Relaxed surfaces of Mg8Au6Al (R-3)

Miller indices refer to the conventional cell with roughly a = 7.8 Å, c = 17.2 Å. A slab's termination, or an adsorbate's site, needn't be the most stable one. Unless it was free, the lattice is the bulk crystal's, which may come from another functional.

A (2-1-13) slab (4 Al, 24 Au and 32 Mg atoms), relaxed in r2SCAN:
60
Lattice="7.2019 0 0 3.0311 12.7605 0 0 0 26.0217" pbc="T T F"
Mg 7.199 2.425 7.498
Mg 5.855 6.613 7.467
Mg 4.468 10.823 7.492
Au 3.698 8.199 7.838
Au 9.544 12.54 7.814
Au 5.032 4.08 7.874
Mg 4.3 1.413 8.036
Mg 8.716 9.913 8.013
Al 3.005 5.697 8.269
Au 2.312 3.185 8.715
Au 8.161 7.319 8.697
Au 6.714 11.612 8.83
Mg 1.547 0.536 9.247
Mg 7.324 4.77 9.325
Mg 5.972 8.974 9.27
Mg 8.987 12.353 10.443
Mg 4.548 3.792 10.517
Mg 3.131 8.135 10.472
Au 3.779 1.18 10.888
Au 2.409 5.497 10.868
Au 8.161 9.789 10.877
Mg 1.616 2.882 11.382
Mg 7.444 7.147 11.39
Al 6.061 11.395 11.391
Au 0.948 0.251 11.931
Au 5.332 8.865 11.938
Au 6.696 4.547 12.047
Mg 5.938 1.9 12.465
Mg 4.531 6.227 12.452
Mg 3.112 10.441 12.466
Mg 3.155 1.073 13.557
Mg 1.81 5.291 13.555
Mg 7.594 9.506 13.57
Au 5.429 11.186 13.975
Au 0.944 2.721 14.09
Au 6.792 6.868 14.084
Mg 0.275 0.09 14.64
Al 6.064 4.337 14.631
Mg 4.68 8.585 14.631
Au 5.314 1.792 15.134
Au 3.963 5.943 15.145
Au 2.513 10.236 15.154
Mg 8.993 7.598 15.55
Mg 7.576 11.941 15.504
Mg 3.137 3.38 15.578
Mg 4.8 10.963 16.697
Mg 7.546 2.436 16.775
Mg 6.152 6.759 16.752
Au 5.41 4.121 17.192
Au 3.963 8.414 17.325
Au 9.812 12.548 17.306
Al 9.119 10.036 17.753
Mg 4.793 1.559 17.986
Mg 3.408 5.82 18.008
Au 7.092 11.652 18.148
Au 2.58 3.193 18.208
Au 8.426 7.534 18.183
Mg 1.894 0.547 18.524
Mg 7.656 4.91 18.53
Mg 6.27 9.119 18.555

A (0001) slab (2 Al, 12 Au and 16 Mg atoms), relaxed in r2SCAN:
30
Lattice="7.7508 0 0 -3.8754 6.7124 0 0 0 23.8964" pbc="T T F"
Mg 5.089 0.005 7.266
Mg 1.335 2.303 7.266
Mg 5.203 4.405 7.266
Au -1.251 2.17 8.205
Au 2.621 4.544 8.205
Au -1.37 6.711 8.205
Al 0 0 9.074
Mg 3.875 2.237 9.122
Mg 0 4.475 9.114
Au 5.249 0.001 10.089
Au 1.252 2.166 10.089
Au 5.125 4.545 10.089
Mg -1.315 2.296 11.064
Mg 2.544 4.426 11.064
Mg -1.229 6.703 11.064
Mg 5.206 0.049 12.832
Mg 1.315 2.179 12.832
Mg 5.105 4.484 12.832
Au -1.252 2.309 13.807
Au 2.502 4.474 13.807
Au -1.25 6.642 13.807
Mg 0 0 14.782
Mg 3.875 2.237 14.775
Al 0 4.475 14.822
Au 1.251 2.305 15.692
Au -2.505 4.477 15.692
Au 1.254 6.644 15.692
Mg 2.548 0.07 16.63
Mg 6.416 2.172 16.63
Mg 2.662 4.47 16.63

A (10-10) slab (5 Al, 30 Au and 40 Mg atoms), relaxed in r2SCAN:
75
Lattice="7.7508 0 0 0 16.9287 0 0 0 23.3992" pbc="T T F"
Mg 6.52 3.636 7.232
Mg 3.88 5.645 7.203
Mg 1.24 7.67 7.226
Mg 6.469 9.336 7.18
Mg 1.25 13.228 7.196
Mg 3.884 16.915 7.216
Au 6.512 0.874 7.294
Mg 1.305 1.984 7.269
Au 1.37 10.403 7.251
Au 6.359 12.177 7.267
Mg 6.474 14.929 7.279
Au 1.262 16.019 7.299
Au 1.243 4.761 7.391
Au 6.512 6.554 7.375
Al 3.861 11.3 7.37
Au 5.229 4.683 9.416
Au 2.523 6.617 9.417
Au 2.624 0.938 9.504
Mg 5.158 1.949 9.454
Mg 2.633 3.69 9.494
Al 0.001 5.659 9.537
Mg 5.131 7.602 9.475
Mg 2.584 9.35 9.499
Au 5.151 10.329 9.462
Mg 7.748 11.28 9.456
Au 2.594 12.245 9.473
Mg 5.163 13.232 9.527
Mg 2.589 14.961 9.467
Au 5.137 15.976 9.507
Mg 0.004 16.925 9.528
Al 3.875 0 11.7
Au 6.367 0.924 11.694
Mg 1.262 1.968 11.689
Mg 6.449 3.672 11.683
Au 1.268 4.73 11.655
Mg 3.876 5.653 11.66
Au 6.485 6.56 11.659
Mg 1.301 7.621 11.697
Mg 6.45 9.308 11.702
Au 1.265 10.368 11.74
Mg 3.874 11.275 11.739
Au 6.483 12.199 11.744
Mg 1.302 13.257 11.716
Mg 6.489 14.96 11.711
Au 1.384 16.005 11.705
Mg 7.746 0.004 13.871
Au 2.614 0.953 13.892
Mg 5.162 1.968 13.932
Mg 2.588 3.697 13.872
Au 5.157 4.684 13.926
Mg 0.003 5.649 13.944
Au 2.6 6.6 13.937
Mg 5.167 7.578 13.901
Mg 2.62 9.326 13.924
Al -0.001 11.27 13.862
Mg 5.117 13.238 13.905
Mg 2.592 14.979 13.945
Au 5.127 15.991 13.895
Au 5.227 10.312 13.982
Au 2.522 12.246 13.983
Al 3.89 5.628 16.029
Au 1.239 10.375 16.024
Au 6.508 12.168 16.008
Au 6.489 0.909 16.1
Mg 1.277 2 16.12
Au 1.392 4.752 16.132
Au 6.381 6.526 16.148
Mg 6.445 14.944 16.13
Au 1.239 16.055 16.106
Mg 3.867 0.014 16.183
Mg 6.5 3.701 16.204
Mg 1.282 7.592 16.219
Mg 6.511 9.258 16.174
Mg 3.871 11.283 16.196
Mg 1.231 13.293 16.167

A (2-1-16) slab (5 Al, 30 Au and 40 Mg atoms), relaxed in r2SCAN:
75
Lattice="10.5803 0 0 -4.9023 12.1649 0 0 0 23.6251" pbc="T T F"
Mg 3.489 0.841 6.984
Mg 5.379 4.902 6.978
Mg 8.186 3.642 7.233
Mg 1.348 11.673 7.242
Au 3.034 3.521 7.349
Au 7.664 6.352 7.329
Mg -0.515 7.642 7.29
Al -3.329 8.957 7.306
Au -1.066 10.323 7.343
Mg 0.707 2.067 7.447
Au 5.81 2.227 7.442
Au 5 7.624 7.362
Mg 4.489 10.265 7.431
Au -3.726 11.538 7.375
Mg 2.656 6.229 7.489
Au -0.977 2.846 9.422
Au 2.86 11.085 9.437
Mg 10.214 0.155 9.534
Al 7.255 1.556 9.505
Mg 1.428 4.233 9.466
Mg -1.455 5.609 9.513
Au 0.993 6.947 9.512
Mg 3.381 8.353 9.495
Mg 0.456 9.67 9.509
Au 4.836 0.266 9.582
Au 6.688 4.231 9.56
Au -2.025 8.35 9.597
Mg 4.283 2.94 9.677
Mg 6.194 6.935 9.693
Mg -2.437 11.064 9.727
Au 8.59 0.927 11.708
Mg 3.359 0.941 11.821
Mg 0.437 2.266 11.8
Mg 8.128 3.649 11.799
Au 2.808 3.699 11.826
Mg 5.267 4.946 11.807
Au 0.004 5.007 11.792
Al 2.327 6.321 11.813
Au 4.651 7.636 11.833
Mg -0.612 7.697 11.818
Au 1.847 8.943 11.799
Mg -3.473 8.993 11.826
Mg 4.218 10.376 11.825
Mg 1.296 11.702 11.804
Au -3.935 11.715 11.917
Mg 7.091 1.579 13.898
Mg -1.539 5.707 13.932
Mg 0.372 9.702 13.948
Au 4.721 0.211 14.043
Au 6.679 4.292 14.028
Mg 9.923 0.322 14.091
Mg 4.199 2.972 14.116
Mg 1.274 4.289 14.13
Au 3.661 5.695 14.113
Mg 6.11 7.034 14.112
Au -2.033 8.411 14.066
Al -2.6 11.086 14.12
Au 1.795 1.558 14.188
Mg 3.227 8.409 14.159
Au 5.632 9.796 14.203
Mg 1.998 6.414 16.136
Au 8.381 1.104 16.25
Mg 0.166 2.378 16.194
Au -1.155 10.416 16.183
Mg 3.948 10.575 16.178
Au 5.721 2.32 16.282
Al 7.984 3.686 16.319
Au -0.346 5.018 16.263
Mg 5.169 5.001 16.335
Au 7.571 6.291 16.296
Au 1.621 9.121 16.276
Mg 3.307 0.97 16.383
Mg -3.531 9.001 16.392
Mg -0.724 7.74 16.647
Mg 1.166 11.802 16.641
